Relaxed point defects in KLaSiSe4 (P21)

Each is one defect in a periodic cell, named by the atoms that it adds and removes. Nearby atoms may have rearranged, and its site needn't be the most stable one. Unless it was free, the lattice is the bulk crystal's, which may come from another functional.

One interstitial H atom (HK8La8Se32Si8, charge +1), loosely relaxed in r2SCAN+rVV10:
57
Lattice="-4.0505 6.9659 -8.4823 -4.0505 -6.9659 -8.4823 -13.617 0 -0.003" pbc="T T T"
K -20.004 0.102 -16.398
K -13.333 0.076 -16.416
Se -9.033 -1.605 -14.757
Se -15.842 -1.576 -14.689
Se -8.748 1.821 -14.668
Se -15.586 1.826 -14.591
Se -11.977 0.433 -13.311
Se -18.91 0.528 -13.225
La -8.173 -0.062 -12.36
La -14.801 0.005 -12.252
Se -13.786 -3.034 -12.103
Se -6.984 -3.012 -12.118
Se -13.725 3.95 -12.131
Si -11.426 0.205 -11.109
Si -18.146 0.287 -11.127
Se -10.201 -1.68 -10.793
Se -16.79 -5.074 -10.66
Se -9.977 -5.095 -10.724
Se -17.072 -1.622 -10.702
Se -16.694 1.931 -10.677
Se -9.919 1.87 -10.725
Se -13.179 0.244 -9.723
Se -6.387 0.475 -9.667
K -5.733 -3.633 -9.025
K -12.472 -3.457 -9.023
K -12.471 3.603 -9.034
K -5.738 3.805 -9.044
H -5.896 -0.49 -8.652
K -15.9 0.126 -7.871
K -9.396 0.086 -7.909
Se -15.276 -3.255 -7.232
Se -8.525 -3.254 -7.228
Se -8.558 3.707 -7.211
Se -15.299 3.76 -7.182
Se -11.761 -1.598 -6.253
Se -4.944 -1.608 -6.341
Se -4.727 1.847 -6.192
Se -11.586 1.852 -6.131
Si -3.447 -3.272 -5.886
Si -10.278 -3.272 -5.827
Si -10.316 3.702 -5.817
Si -3.475 3.701 -5.843
Se -7.983 0.451 -4.86
Se -14.782 0.473 -4.811
La -6.855 -3.468 -4.718
La -13.666 -3.423 -4.684
La -6.906 3.467 -4.696
La -13.689 3.5 -4.645
La -10.816 0.029 -3.783
La -4.023 0.02 -3.831
Se -2.916 -2.987 -3.686
Si -7.399 0.191 -2.671
Si -14.213 0.215 -2.624
Se -6.128 -1.662 -2.373
Se -12.942 -1.635 -2.316
Se -9.153 0.188 -1.275
Se -2.399 0.173 -1.284

One interstitial H atom (HK8La8Se32Si8, charge -1), loosely relaxed in r2SCAN+rVV10:
57
Lattice="-4.0505 6.9659 -8.4823 -4.0505 -6.9659 -8.4823 -13.617 0 -0.003" pbc="T T T"
K -20.113 0.102 -16.429
K -13.253 0.071 -16.402
Se -15.729 -1.618 -14.78
Se -8.988 -1.601 -14.762
Se -15.534 1.788 -14.578
Se -8.753 1.819 -14.639
Se -18.732 0.131 -13.389
Se -11.989 0.421 -13.311
La -17.801 3.214 -13.008
La -7.958 -0.023 -12.263
La -14.83 -0.087 -12.234
Se -13.725 -3.085 -12.136
Se -7.017 -3.104 -12.141
H -18.952 1.944 -11.441
Si -11.385 0.185 -11.129
Si -18.263 0.545 -11.12
Se -10.111 -1.665 -10.83
Se -17.042 -1.542 -10.788
Se -16.818 -5.069 -10.7
Se -10.017 -5.089 -10.693
Se -9.92 1.871 -10.716
Se -16.393 1.847 -10.604
Se -6.383 0.091 -9.694
Se -13.119 0.15 -9.721
K -5.69 -3.346 -9.079
K -5.687 3.454 -9.091
K -12.48 -3.391 -9.006
K -12.509 3.517 -9.042
K -15.995 -0.031 -7.927
K -9.26 0.079 -7.919
Se -15.278 -3.293 -7.16
Se -8.529 -3.248 -7.198
Se -8.479 3.648 -7.222
Se -15.3 3.733 -7.22
Se -4.974 -1.596 -6.318
Se -11.835 -1.67 -6.182
Se -4.73 1.824 -6.226
Se -11.583 1.835 -6.133
Si -3.485 -3.254 -5.865
Si -10.255 3.645 -5.85
Si -3.47 3.679 -5.874
Si -10.289 -3.278 -5.792
Se -14.825 0.545 -4.844
Se -8.006 0.465 -4.835
La -6.832 -3.489 -4.7
La -6.835 3.492 -4.698
La -13.694 3.66 -4.645
La -10.875 -0.006 -3.792
La -4.035 0.052 -3.826
Se -2.989 -2.939 -3.671
Se -9.633 -2.972 -3.633
Si -14.255 0.229 -2.668
Si -7.441 0.202 -2.647
Se -13.045 -1.666 -2.345
Se -6.165 -1.645 -2.342
Se -9.207 0.207 -1.267
Se -2.412 0.236 -1.288

One interstitial H atom (HK8La8Se32Si8, atomic moments summing to 0.6 μB), loosely relaxed in r2SCAN+rVV10:
57
Lattice="-4.0505 6.9659 -8.4823 -4.0505 -6.9659 -8.4823 -13.617 0 -0.003" pbc="T T T"
K -20.019 0.107 -16.384
K -13.302 0.085 -16.404
Se -9.003 -1.606 -14.765
Se -15.814 -1.598 -14.723
Se -8.751 1.831 -14.659
Se -15.539 1.824 -14.609
Se -12.012 0.48 -13.332
Se -18.871 0.508 -13.243
La -8.118 -0.022 -12.331
La -14.858 -0.03 -12.244
Se -13.704 -3.061 -12.128
Se -6.947 -2.982 -12.113
Se -6.95 3.959 -12.142
Si -18.166 0.241 -11.056
Si -11.442 0.217 -11.146
Se -10.215 -1.669 -10.851
Se -16.931 -1.691 -10.773
Se -16.77 -5.101 -10.661
Se -9.945 -5.087 -10.718
Se -16.625 1.915 -10.708
Se -9.964 1.895 -10.735
Se -13.174 0.216 -9.733
Se -6.818 0.568 -9.533
K -5.709 -3.555 -9.044
K -12.472 -3.384 -9.024
K -12.473 3.58 -9.029
K -5.685 3.674 -9.025
H -6.179 -0.576 -8.851
K -15.969 0.098 -7.914
K -9.494 0.073 -7.898
Se -15.282 -3.249 -7.21
Se -8.518 -3.207 -7.221
Se -8.523 3.723 -7.229
Se -15.272 3.766 -7.179
Se -4.945 -1.609 -6.314
Se -11.797 -1.613 -6.221
Se -4.671 1.834 -6.164
Se -11.545 1.849 -6.119
Si -3.448 -3.269 -5.862
Si -10.274 -3.255 -5.821
Si -10.27 3.702 -5.827
Si -3.444 3.711 -5.838
Se -7.964 0.461 -4.857
Se -14.789 0.51 -4.804
La -13.651 -3.517 -4.663
La -6.854 -3.455 -4.71
La -6.858 3.459 -4.724
La -13.643 3.514 -4.641
La -10.805 0.018 -3.769
La -4.012 0 -3.801
Se -9.656 -2.962 -3.648
Si -7.391 0.221 -2.663
Si -14.206 0.204 -2.623
Se -12.956 -1.658 -2.329
Se -6.147 -1.648 -2.346
Se -9.141 0.248 -1.265
Se -2.38 0.189 -1.262
